Relaxed crystal structures

La5RhSb2 (Pnma), relaxed in r2SCAN+rVV10:
{"group": "Pnma", "cell": {"a": 12.843, "b": 9.219, "c": 8.346}, "sites": [["La", "4c", 0.003, 0.25, 0.0435], ["La", "4c", 0.1991, 0.25, 0.6261], ["La", "4c", 0.2955, 0.25, 0.1499], ["La", "8d", 0.0641, 0.538, 0.3127], ["Rh", "4c", 0.0136, 0.25, 0.4273], ["Sb", "8d", 0.1734, 0.0064, 0.9231]]}

LaCrSb3 (Pbcm), relaxed in r2SCAN+rVV10:
{"group": "Pbcm", "cell": {"a": 13.407, "b": 6.248, "c": 6.182}, "sites": [["La", "4d", 0.1905, 0.004, 0.25], ["Cr", "4c", 0.5902, 0.25, 0], ["Sb", "4c", 0.9987, 0.25, 0], ["Sb", "4d", 0.2815, 0.5006, 0.25], ["Sb", "4d", 0.4356, 0.1083, 0.25]]}

FeRhSb6 (C2/m), relaxed in r2SCAN+rVV10:
{"group": "C2/m", "cell": {"a": 13.061, "b": 9.22, "c": 9.213, "beta": 135.17}, "sites": [["Fe", "4e", 0.25, 0.25, 0], ["Rh", "4f", 0.25, 0.25, 0.5], ["Sb", "4i", 0.1622, 0, 0.3146], ["Sb", "4i", 0.1603, 0, 0.0009], ["Sb", "8j", 0.0041, 0.3441, 0.8427], ["Sb", "8j", 0.1564, 0.1612, 0.6597]]}

La2Rh3Sn5 (Ibam), relaxed in r2SCAN+rVV10:
{"group": "Ibam", "cell": {"a": 10.882, "b": 12.876, "c": 6.414}, "sites": [["La", "8j", 0.2292, 0.3577, 0], ["Rh", "4a", 0, 0, 0.25], ["Rh", "8j", 0.1069, 0.6403, 0], ["Sn", "4b", 0.5, 0, 0.25], ["Sn", "8g", 0, 0.2238, 0.25], ["Sn", "8j", 0.1651, 0.0887, 0]]}
